Relaxed crystal structures

In2Se2S (P61), relaxed in r2SCAN+rVV10:
{"group": "P6_1", "cell": {"a": 7.112, "c": 18.944}, "sites": [["In", "6a", 0.3119, -0.0122, 0.169], ["In", "6a", 0.9836, 0.3211, 0.1424], ["Se", "6a", 0.3704, 0.0228, 0.0189], ["S", "6a", 0.9707, 0.3097, 1.0091], ["Se", "6a", 0.6507, 0.7241, 0.9839]]}

InS (Pnma), relaxed in r2SCAN+rVV10:
{"group": "Pnma", "cell": {"a": 10.13, "b": 3.91, "c": 10.479}, "sites": [["In", "4c", 0.9283, 0.25, 0.2064], ["In", "4c", 0.2184, 0.75, 0.0174], ["S", "4c", 0.0879, 0.75, 0.2238], ["S", "4c", 0.3665, 0.25, 0.0615]]}

InSe (Pnma), relaxed in r2SCAN+rVV10:
{"group": "Pnma", "cell": {"a": 10.643, "b": 4.069, "c": 10.823}, "sites": [["In", "4c", 0.9217, 0.25, 0.203], ["In", "4c", 0.214, 0.75, 0.0171], ["Se", "4c", 0.0828, 0.75, 0.2242], ["Se", "4c", 0.3655, 0.25, 0.0591]]}

InSe (Pbca), relaxed in r2SCAN+rVV10:
{"group": "Pbca", "cell": {"a": 11.053, "b": 6.222, "c": 6.229}, "sites": [["In", "8c", 0.1183, 0.9463, 0.9384], ["Se", "8c", 0.3497, 0.0207, 0.0107]]}

InS (Pbca), relaxed in r2SCAN+rVV10:
{"group": "Pbca", "cell": {"a": 10.703, "b": 6.043, "c": 5.983}, "sites": [["In", "8c", 0.1209, 0.9464, 0.9359], ["S", "8c", 0.3465, 0.03, 0.0114]]}

In2SeS (P212121), relaxed in r2SCAN+rVV10:
{"group": "P2_12_12_1", "cell": {"a": 10.9, "b": 6.104, "c": 6.095}, "sites": [["In", "4a", 0.1233, 0.958, 0.9317], ["In", "4a", 0.8832, 0.0617, 0.0545], ["S", "4a", 0.3465, 0.0248, 0.013], ["Se", "4a", 0.6487, 0.9772, 0.9909]]}

In2SeS (Cc), relaxed in r2SCAN+rVV10:
{"group": "Cc", "cell": {"a": 12.279, "b": 12.218, "c": 10.879, "beta": 89.99}, "sites": [["In", "4a", 0.9726, 0.845, 0.1285], ["In", "4a", 0.468, 0.8427, 0.1196], ["In", "4a", 0.2735, 0.1001, 0.1279], ["In", "4a", 0.7743, 0.0877, 0.1201], ["In", "4a", 0.2185, 0.8446, 0.3871], ["In", "4a", 0.722, 0.8428, 0.3822], ["In", "4a", 0.0267, 0.0923, 0.3879], ["In", "4a", 0.5207, 0.0959, 0.381], ["S", "4a", 0.0132, 0.8832, 0.3521], ["Se", "4a", 0.507, 0.8789, 0.3528], ["S", "4a", 0.2323, 0.1343, 0.3513], ["Se", "4a", 0.7358, 0.1275, 0.3534], ["Se", "4a", 0.2546, 0.8821, 0.1533], ["S", "4a", 0.766, 0.8797, 0.1596], ["Se", "4a", 0.9889, 0.1262, 0.1528], ["S", "4a", 0.479, 0.1361, 0.1599]]}

In4SeS3 (Cc), relaxed in r2SCAN+rVV10:
{"group": "Cc", "cell": {"a": 12.231, "b": 12.112, "c": 10.792, "beta": 89.97}, "sites": [["In", "4a", 0.9726, 0.8465, 0.1275], ["In", "4a", 0.4719, 0.8373, 0.1212], ["In", "4a", 0.2765, 0.0995, 0.127], ["In", "4a", 0.7771, 0.0916, 0.1272], ["In", "4a", 0.2187, 0.8401, 0.3873], ["In", "4a", 0.7251, 0.844, 0.3856], ["In", "4a", 0.0269, 0.093, 0.385], ["In", "4a", 0.5264, 0.0977, 0.3822], ["S", "4a", 0.0134, 0.8827, 0.353], ["Se", "4a", 0.5092, 0.879, 0.3551], ["S", "4a", 0.232, 0.1338, 0.3503], ["S", "4a", 0.7318, 0.1306, 0.3509], ["Se", "4a", 0.257, 0.8798, 0.1528], ["S", "4a", 0.7662, 0.8822, 0.161], ["S", "4a", 0.9824, 0.1283, 0.1603], ["S", "4a", 0.4816, 0.1359, 0.1599]]}

InS (Cmce), relaxed in r2SCAN+rVV10:
{"group": "Cmce", "cell": {"a": 5.556, "b": 5.887, "c": 11.019}, "sites": [["In", "8f", 0, 0.0617, 0.1219], ["S", "8f", 0, 0.0028, 0.6512]]}

In4SeS3 (Pm), relaxed in r2SCAN+rVV10:
{"group": "Pm", "cell": {"a": 4.542, "b": 3.997, "c": 10.797, "beta": 90.38}, "sites": [["In", "1a", 0.122, 0, 0.116], ["In", "1a", 0.8683, 0, 0.8808], ["In", "1b", 0.3657, 0.5, 0.6233], ["In", "1b", 0.5913, 0.5, 0.3827], ["Se", "1a", 0.9765, 0, 0.3516], ["S", "1a", 0.0174, 0, 0.6568], ["S", "1b", 0.5205, 0.5, 0.8482], ["S", "1b", 0.469, 0.5, 0.1532]]}

In4SeS3 (R3m), relaxed in r2SCAN+rVV10:
{"group": "R3m", "cell": {"a": 7.813, "c": 24.647}, "sites": [["In", "3a", 0, 0, 0], ["In", "9b", 0.5014, 0.4986, -0.0003], ["In", "3a", 0, 0, 0.1133], ["In", "9b", 0.5013, 0.4987, 0.1129], ["Se", "3a", 0, 0, 0.2796], ["S", "9b", 0.5004, 0.4996, 0.2863], ["Se", "3a", 0, 0, 0.4998], ["S", "9b", 0.4997, 0.5003, 0.4931]]}
